Relaxed structures: amorphous Zn62Ga26In12 oxide

A learned potential made each cell by melting and quenching, and DFT then relaxed it at 0 K.

A cell of the glass, with its volume free (Ga12In6O56Zn29), relaxed in r2SCAN+rVV10:
103
Lattice="10.8226 0 0 0 10.8226 0 0 0 10.8226" pbc="T T T"
O 10.323 2.664 0.238
Zn 4.621 2.814 0.369
Ga 7.529 5.982 0.646
O 2.959 6.742 0.742
O 1.368 0.514 0.788
O 8.429 7.715 0.773
O 8.848 10.616 0.837
Zn 6.484 8.542 1.007
O 8.476 4.653 1.469
In 10.701 4.284 1.642
Zn 4.39 5.792 1.718
O 6.12 6.66 1.679
O 4.216 1.308 1.757
In 1.532 7.762 1.773
Zn 10.602 10.808 1.815
O 4.906 3.902 1.877
Ga 2.376 1.527 1.97
O 6.395 9.912 2.342
O 1.739 3.265 2.433
O 0.071 6.278 2.386
Zn 7.857 0.412 2.549
Zn 9.478 7.744 2.487
O 0.137 9.084 2.622
Zn 4.505 10.292 2.673
O 7.032 2.15 2.854
O 3.192 8.896 2.956
Ga 5.198 2.419 3.106
Ga 8.074 3.689 3.059
O 9.734 0.687 3.446
O 3.462 5.887 3.441
O 9.878 3.56 3.487
O 1.992 0.711 3.624
Zn 6.562 6.427 3.575
Ga 2.753 4.241 3.736
O 8.11 7.675 3.804
Zn 1.539 9.655 4
Zn 0.177 2.081 4.093
O 6.861 4.629 4.091
Zn 6.657 9.057 4.085
Zn 0.329 5.984 4.245
O 4.817 0.613 4.33
O 3.906 2.972 4.393
Ga 3.439 7.524 4.378
O 1.507 7.661 4.451
O 5.347 7.674 4.523
O 1.474 4.647 5.017
Ga 3.171 1.322 5.07
O 7.475 10.408 5.122
Zn 9.4 10.59 5.099
O 1.406 1.966 5.703
Zn 8.664 7.707 5.664
O 10.199 6.497 5.794
In 5.964 0.474 6.196
In 6.753 4.606 6.158
O 1.824 9.933 6.183
O 9.861 9.107 6.34
O 3.324 7.638 6.36
Ga 1.448 3.618 6.539
Zn 5.478 7.433 6.538
In 0.891 7.989 6.46
O 8.714 4.288 6.562
O 9.764 0.882 6.711
O 6.449 2.536 6.709
O 7.346 6.85 6.723
O 3.86 0.806 6.845
Zn 0.812 0.579 7.086
Zn 9.283 2.609 7.127
O 5.142 5.489 7.053
Ga 10.101 5.388 7.244
O 5.269 9.34 7.154
Ga 3.399 9.529 7.224
O 3.003 3.89 7.386
Zn 3.103 5.901 7.424
O 0.093 3.724 7.769
O 1.112 6.434 7.828
Zn 8.949 10.19 7.822
O 7.021 0.341 8.214
In 3.484 2.206 8.427
Ga 6.85 2.164 8.488
Zn 7.81 6.883 8.594
O 1.719 1.071 8.729
Zn 5.351 4.973 8.95
O 9.488 5.91 8.929
O 2.705 9.082 8.891
Zn 6.24 9.532 8.922
O 8.152 8.758 9.033
O 8.515 2.599 9.109
O 3.736 5.944 9.293
O 5.351 2.84 9.365
O 10.178 10.507 9.394
Zn 0.358 6.761 9.627
Zn 9.809 4.078 9.684
O 6.887 5.67 9.803
Zn 1.288 10.076 9.77
Zn 3.755 7.789 10.001
Zn 9.228 1.198 10.309
Zn 1.126 2.085 10.269
O 2.841 3.038 10.377
Zn 2.483 5 10.388
O 5.324 8.812 10.37
Ga 9.328 9.082 10.503
O 0.594 5.078 10.63
O 0.336 8.366 10.699

A cell of the glass, with its volume free (Ga12In6O56Zn29), relaxed in r2SCAN+rVV10:
103
Lattice="10.8214 0 0 0 10.8214 0 0 0 10.8214" pbc="T T T"
In 7.643 3.028 0.003
Ga 4.995 5.883 0.029
Zn 7.784 5.852 0.147
O 9.706 0.627 0.267
In 0.365 2.36 0.399
O 1.672 4.025 0.459
Zn 0.054 9.889 0.574
Zn 3.53 8.834 0.768
O 4.189 10.757 0.808
O 1.885 1.131 1.014
O 6.667 1.519 0.978
Zn 6.404 8.439 0.999
O 10.593 6.523 1.216
Zn 8.015 0.168 1.423
O 6.513 6.494 1.372
O 8.262 4.408 1.472
O 3.945 5.623 1.566
Ga 3.462 1.221 1.938
Zn 10.138 4.824 1.875
Ga 2.628 4.371 1.966
O 10.713 3.086 2.23
O 2.451 7.932 2.271
O 7.919 9.22 2.392
O 0.25 9.33 2.402
O 3.854 2.957 2.451
O 5.062 8.519 2.529
Ga 0.729 7.218 2.672
Ga 4.016 7.023 2.83
Zn 7.138 5.135 2.961
O 1.513 5.415 3.093
O 8.634 0.978 3.305
Zn 1.916 9.655 3.264
O 2.85 0.534 3.546
Ga 9.585 2.566 3.533
In 9.554 9.53 3.788
In 6.687 8.415 3.938
O 10.365 7.401 4.111
O 8.852 4.175 4.174
Ga 4.63 2.981 4.264
O 6.052 4.112 4.339
O 4.148 6.328 4.506
O 7.376 6.525 4.463
Zn 7.135 0.626 4.617
Zn 4.13 10.369 4.651
Zn 1.901 1.823 4.781
O 0.055 2.225 4.816
Zn 2.428 5.26 4.775
O 5.253 1.282 4.91
Zn 9.323 5.972 4.877
O 2.99 3.412 4.99
O 2.557 9.067 4.961
O 7.967 9.665 5.195
O 5.315 9.108 5.333
Zn 7.576 3.628 5.592
O 10.531 10.391 5.598
Zn 5.848 5.835 5.677
Ga 9.89 1.249 6.008
O 8.056 1.758 5.971
Zn 3.636 7.769 5.984
Zn 1.542 9.765 6.43
O 2.367 0.872 6.531
O 2.263 6.084 6.508
O 9.954 5.581 6.841
Zn 9.299 9.212 6.782
O 7.113 4.834 7.023
O 5.199 7.07 7.092
Zn 6.163 8.843 7.08
In 4.359 1.217 7.193
O 4.61 3.287 7.218
Ga 0.654 6.582 7.238
O 0.236 8.389 7.249
Zn 3.213 4.562 7.418
O 10.29 2.131 7.546
Zn 7.392 0.988 7.632
Zn 8.179 6.261 7.748
O 7.905 8.16 7.743
Zn 1.506 2.08 7.788
O 2.96 8.787 7.784
O 5.827 10.666 7.824
O 1.447 3.942 8.202
Zn 10.22 4.036 8.161
O 8.92 10.714 8.208
Zn 5.98 3.935 8.392
Zn 4.091 7.461 8.67
Zn 1.374 8.648 8.917
O 6.811 2.164 9.049
Ga 9.873 1.131 9.183
O 0.993 6.586 9.16
O 3.828 1.166 9.258
O 3.849 5.537 9.28
O 0.956 1.037 9.367
Zn 8.311 9.181 9.392
O 9 5.9 9.547
Zn 2.066 5.025 9.756
O 9.611 3.002 9.863
In 5.693 0.554 10.138
O 10.062 8.703 10.081
Ga 2.517 0.36 10.234
O 6.295 4.674 10.17
Ga 10.349 6.923 10.258
O 4.759 7.763 10.51
O 1.907 9.45 10.575
O 7.017 9.806 10.62

A cell of the glass, with its volume free (Ga13In5O56Zn29), relaxed in r2SCAN+rVV10:
103
Lattice="10.7849 0 0 0 10.7849 0 0 0 10.7849" pbc="T T T"
Zn 5.336 5.978 0.008
O 1.509 3.379 0.197
O 5.455 7.989 0.151
O 7.615 10.056 0.211
Ga 3.336 3.247 0.443
Zn 7.761 3.349 0.548
Ga 1.65 9.255 0.554
Zn 9.359 9.613 0.935
O 3.899 4.959 0.984
Ga 6.37 0.308 1.09
Zn 8.091 6.608 1.309
O 3.262 9.685 1.436
O 9.407 2.794 1.596
Zn 0.526 6.883 1.626
O 6.804 1.98 1.754
O 3.966 2.172 1.791
Zn 0.563 2.71 1.767
O 0.27 8.923 1.764
Zn 4.906 8.625 1.923
O 1.281 0.911 2.006
Ga 3.077 0.617 2.241
O 9.766 6.065 2.322
O 7.065 4.582 2.644
Ga 3.023 5.109 2.618
O 9.019 10.541 2.64
Zn 9.079 4.355 2.741
O 2.149 6.752 2.736
O 5.908 10.238 2.692
Zn 5.481 3.178 2.847
O 1.566 3.979 2.924
O 7.618 7.605 2.933
Zn 0.152 10.481 2.972
In 8.293 1.619 3.231
O 4.815 7.506 3.424
O 4.473 4.725 3.738
Zn 7.738 9.41 3.705
In 6.29 6.072 3.864
O 3.513 0.297 4.03
Zn 9.239 7.031 4.024
O 9.159 3.147 4.299
Ga 5.474 0.329 4.355
O 5.678 2.144 4.5
Ga 1.857 7.053 4.503
O 7.567 0.353 4.814
Zn 1.149 3.802 4.753
O 0.503 10.392 4.803
O 0.104 7.125 5.09
Ga 4.517 8.186 5.095
Ga 2.103 0.368 5.23
O 8.056 5.886 5.202
O 2.721 8.404 5.406
O 2.118 5.461 5.487
O 8.627 8.637 5.483
O 5.472 9.67 5.543
O 1.571 2.144 5.616
Zn 3.997 4.981 5.603
Ga 8.643 4.194 5.714
Zn 10.741 8.879 5.826
O 5.161 6.601 5.932
Zn 5.822 2.667 6.336
O 10.438 4.153 6.308
In 8.562 10.503 6.559
Zn 8.092 7.228 6.731
Zn 0.006 2.185 6.764
O 4.051 3.512 6.801
O 7.342 3.724 6.911
O 2.543 0.085 7.006
In 0.614 5.89 7.002
Zn 2.947 1.969 7.31
Zn 5.604 10.155 7.434
Zn 2.668 9.009 7.463
O 10.444 9.728 7.495
O 5.27 1.256 7.611
O 9.214 1.444 7.565
O 9.645 6.64 7.949
Zn 5.26 7 7.856
O 1.473 7.591 7.949
O 4.484 8.779 8.193
O 7.409 9.9 8.224
O 1.135 2.115 8.439
Zn 8.354 3.01 8.37
Zn 3.636 4.366 8.44
O 7.113 6.923 8.396
O 1.678 4.904 8.589
Zn 0.839 0.201 8.738
In 10.515 8.293 9.102
O 4.211 6.032 9.154
Ga 5.534 1.699 9.368
Ga 0.599 3.633 9.414
O 9.564 4.194 9.408
Ga 8.503 5.914 9.356
Zn 8.475 0.337 9.456
Zn 2.413 6.631 9.457
O 4.241 2.979 9.661
O 2.208 9.888 9.697
O 7.334 2.083 9.764
Zn 7.086 8.52 9.784
Zn 4.174 9.457 10.041
O 10.209 10.262 10.044
O 8.895 7.498 10.446
O 5.109 0.324 10.515
O 7.285 5.253 10.731
O 1.212 7.454 10.674

A cell of the glass, with its volume free (Ga12In6O56Zn29), relaxed in r2SCAN+rVV10:
103
Lattice="10.8611 0 0 0 10.8611 0 0 0 10.8611" pbc="T T T"
Zn 8.38 10.324 0.05
O 2.175 10.065 0.157
O 7.816 3.808 0.374
In 10.589 1.732 0.558
In 5.814 8.758 0.662
Ga 9.471 4.492 0.813
O 4.912 10.66 0.877
O 1.277 7.204 1.027
O 4.461 2.534 1.217
O 6.755 6.836 1.152
In 0.474 9.139 1.193
O 10.311 0.043 1.63
O 7.571 9.551 1.665
O 4.101 5.615 1.756
O 9.575 5.899 1.912
Zn 3.116 7.277 1.851
In 8.546 7.696 1.919
Zn 3.364 10.273 1.858
Ga 5.425 1.186 1.979
O 9.89 3.089 1.982
O 7.172 1.421 2.387
Zn 4.401 3.88 2.493
O 4.641 8.511 2.51
Zn 7.792 3.176 2.775
Zn 5.812 6.146 2.808
Zn 0.354 6.548 2.864
O 10.273 8.318 2.987
O 1.882 9.966 2.973
Zn 7.935 10.726 3.183
O 6.275 4.263 3.281
Zn 0.288 0.229 3.377
O 4.258 0.866 3.564
Zn 10.719 3.498 3.714
O 2.168 7.28 3.657
O 7.087 7.47 3.879
O 1.017 1.905 3.957
Ga 5.682 8.79 3.98
O 3.425 3.616 4.188
O 0.582 5.143 4.249
Ga 2.834 1.882 4.26
Ga 2.436 8.919 4.435
O 9.463 10.619 4.377
O 8.881 3.005 4.591
O 6.626 10.223 4.612
In 2.607 5.481 4.691
O 4.628 6.115 4.691
Zn 10.198 8.899 4.905
Zn 5.582 4.354 5.098
O 4.151 9.058 5.206
Zn 9.435 1.365 5.298
Zn 4.896 0.229 5.444
Ga 7.709 6.978 5.596
O 1.123 9.551 5.601
O 9.553 7.276 5.723
O 2.966 1.098 6.011
O 7.144 5.345 6.146
Zn 4.813 7.37 6.11
Zn 8.317 3.823 6.222
O 1.83 6.332 6.498
Ga 10.843 6.282 6.618
Zn 7.374 10.008 6.563
Ga 1.468 0.167 6.678
O 10.706 1.303 6.708
O 6.659 8.116 6.673
O 5.174 3.573 6.752
Zn 0.437 3.089 6.898
O 10.099 4.59 6.912
O 6.008 0.428 7.016
Zn 3.642 2.662 7.3
O 9.01 9.68 7.568
O 2.01 3.601 7.668
Zn 6.119 4.784 7.945
O 4.568 6.665 7.875
Ga 2.744 6.459 8.115
O 8.03 3.584 8.174
Zn 10.135 0.158 8.386
O 10.375 6.665 8.466
Zn 5.689 8.195 8.509
O 1.235 10.824 8.468
Ga 5.338 0.429 8.729
Ga 9.246 4.988 8.666
O 4.393 9.685 8.738
O 1.901 7.969 8.803
In 8.773 8.08 8.931
O 3.905 1.656 8.982
O 7.819 6.17 9.088
Zn 1.5 3.777 9.546
Zn 7.86 2.429 9.704
O 2.363 5.484 9.671
O 6.991 9.017 9.725
Zn 2.347 0.847 9.809
O 5.36 4.597 9.78
Ga 3.045 8.97 9.779
O 9.264 0.966 9.967
O 6.391 1.285 9.967
Zn 0.795 6.796 10.044
O 10.394 4.381 10.053
Zn 5.018 2.744 10.271
O 1.517 2.309 10.732
Zn 6.874 5.437 10.704
Zn 4.036 5.712 10.667
O 4.096 7.744 10.761
O 9.629 8.588 10.824

A cell of the glass, with its volume free (Ga11In5O52Zn28), relaxed in r2SCAN+rVV10:
96
Lattice="10.6107 0 0 0 10.6107 0 0 0 10.6107" pbc="T T T"
O 6.969 5.754 0.049
O 4.09 2.459 0.12
Ga 5.789 1.703 0.291
O 9.304 7.456 0.485
In 2.123 6.415 0.659
O 1.475 4.442 0.887
Zn 2.917 0.812 0.998
O 4.087 5.688 1.003
O 9.157 10.291 1.099
Ga 10.483 1.002 1.266
Zn 10.097 4.104 1.294
Zn 3.333 3.82 1.528
Zn 7.57 6.553 1.723
O 1.457 7.969 1.723
O 6.795 8.643 1.777
O 9.621 2.405 2.036
O 6.083 1.522 2.112
O 9.203 5.498 2.166
Zn 10.351 7.173 2.2
O 3.874 10.159 2.17
O 1.241 0.384 2.272
O 3.372 2.269 2.627
Ga 8.268 9.51 2.592
Zn 4.62 6.195 2.89
Zn 5.241 8.961 2.934
In 7.852 2.047 3.019
Zn 2.314 9.176 2.976
O 6.509 6.037 3.253
Ga 4.545 0.954 3.374
O 3.501 4.772 3.541
O 9.065 8.123 3.462
O 8.119 0.188 3.887
O 0.554 6.298 3.906
O 4.007 7.752 3.899
Zn 9.453 5.1 3.995
Zn 1.005 0.859 4.16
O 8.083 3.634 4.312
Ga 3.311 3.017 4.414
O 5.351 10.258 4.416
Zn 6.2 4.432 4.474
O 5.224 2.747 4.717
O 1.399 9.45 4.742
O 2.909 1.138 4.783
Zn 7.324 6.951 4.806
In 2.224 5.77 4.931
In 10.483 8.02 5.083
O 10.21 1.57 5.373
O 1.925 3.739 5.392
Zn 6.989 10.266 5.425
O 8.954 6.221 5.495
O 5.965 5.833 5.846
In 4.752 7.81 5.94
Zn 8.805 2.908 5.974
O 6.805 8.388 6.041
Zn 2.683 10.39 6.1
Zn 5.752 2.141 6.518
O 3.386 6.397 6.47
O 9.555 9.257 6.527
O 0.743 6.726 6.68
Ga 10.058 0.38 6.79
Zn 1.204 2.816 6.874
Ga 9.849 5.646 6.989
O 6.536 0.431 7.149
O 7.247 3.349 7.207
O 10.035 3.853 7.179
O 3.773 9.255 7.233
O 1.25 0.766 7.364
Zn 6.031 4.82 7.395
O 4.132 1.885 7.513
Zn 8.09 8.326 7.506
Zn 2.809 5.583 8.042
O 9.107 1.192 8.148
Zn 4.566 0.182 8.257
O 9.158 6.819 8.276
Zn 0.522 7.726 8.312
O 2.066 3.829 8.4
Ga 7.425 0.565 8.79
Zn 8.58 3.098 8.769
O 4.707 4.914 8.77
Zn 3.814 3.07 8.926
Ga 1.297 0.275 9.15
Zn 3.353 8.558 9.12
O 7.85 9.318 9.231
O 2.12 6.998 9.275
O 0.219 9.371 9.251
O 4.997 7.767 9.73
Zn 0.846 3.532 9.786
O 2.933 10.38 9.776
O 5.712 0.115 9.871
O 7.314 2.101 9.94
O 9.641 4.21 9.964
Zn 8.75 5.93 9.952
Ga 5.257 6.002 10.17
O 0.751 1.591 10.335
Ga 9.355 9.072 10.301
Zn 6.228 8.98 10.529

A cell of the glass, with its volume free (Ga12In6O55Zn28), relaxed in r2SCAN+rVV10:
101
Lattice="10.6785 0 0 0 10.6785 0 0 0 10.6785" pbc="T T T"
Zn 6.774 0.524 0.119
Zn 1.749 3.878 0.129
O 1.271 8.495 0.146
Ga 4.845 3.402 0.227
In 9.749 2.363 0.317
O 4.572 7.654 0.521
Zn 3.192 0.856 0.841
O 8.629 4.037 0.835
Zn 6.016 6.059 0.837
O 8.704 9.173 0.98
O 3.272 2.795 1.059
O 2.363 5.518 1.242
O 9.784 6.657 1.178
In 10.663 9.842 1.28
O 5.568 4.325 1.611
O 0.565 3.263 1.671
O 6.644 0.885 1.941
Zn 10.094 4.872 1.937
O 4.132 10.152 1.898
O 1.661 0.309 2.031
O 9.615 1.051 2.098
Ga 8.481 7.676 2.071
O 6.768 7.111 2.269
Zn 5.16 8.225 2.408
Zn 1.852 6.945 2.49
In 2.992 4.186 2.863
O 0.919 8.61 2.877
Ga 8.034 1.265 3.005
Ga 2.643 9.588 3.033
Zn 5.252 0.402 3.151
O 3.46 7.863 3.226
In 0.659 1.72 3.254
Zn 5.854 3.713 3.425
O 7.566 2.96 3.604
O 9.744 5.409 3.782
O 8.743 8.215 3.851
O 1.952 5.67 4.004
O 2.342 2.598 4.084
O 5.717 9.357 4.076
O 4.528 4.785 4.199
Ga 8.854 3.956 4.363
O 5.162 1.821 4.494
Zn 10.583 8.701 4.494
O 8.002 0.308 4.669
Ga 7.405 9.187 4.704
O 3.012 10.456 4.728
O 0.163 10.632 4.742
O 10.015 2.557 4.751
Zn 3.722 6.423 4.766
Ga 3.443 1.616 5.154
Zn 0.527 5.647 5.206
Zn 8.558 6.777 5.498
Ga 9.545 0.983 5.696
Zn 4.51 9.344 5.662
O 8.071 4.866 5.818
O 10.41 7.387 5.93
O 3.317 7.856 5.938
Zn 6.433 1.487 6.017
Zn 1.58 10.444 6.234
O 7.365 8.192 6.26
Zn 6.362 4.541 6.626
O 0.406 4.461 6.729
O 2.888 1.378 6.925
O 8.241 1.835 6.853
O 5.499 10.597 6.896
O 4.879 5.597 7.094
O 0.081 0.834 7.176
O 5.545 2.815 7.318
In 9.297 3.634 7.324
Zn 10.206 8.366 7.6
Ga 2.879 7.808 7.68
O 1.482 9.114 7.698
Zn 6.889 9.489 7.703
Zn 1.346 2.268 7.87
Zn 4.098 4.089 8.07
O 8.841 9.703 8.206
Zn 4.42 1.027 8.252
Zn 1.236 5.052 8.308
O 7.72 4.346 8.474
O 4.529 8.153 8.451
Zn 5.663 6.494 8.605
Ga 9.596 0.688 8.7
Zn 6.929 2.586 8.816
O 10.313 2.656 8.919
O 2.437 3.521 8.885
O 2.159 6.628 8.908
O 9.664 7.276 9.13
Zn 1.633 9.907 9.48
O 6.418 9.661 9.711
O 8.201 1.401 9.807
O 4.702 4.947 9.83
O 3.483 10.556 9.759
O 5.41 1.926 9.933
O 7.052 6.773 9.927
Zn 8.164 8.521 9.881
O 0.26 5.116 10.034
In 8.693 5.442 9.989
Ga 4.681 9.088 10.05
O 0.153 0.359 10.145
Ga 0.397 6.976 10.34
Zn 3.37 6.325 10.468
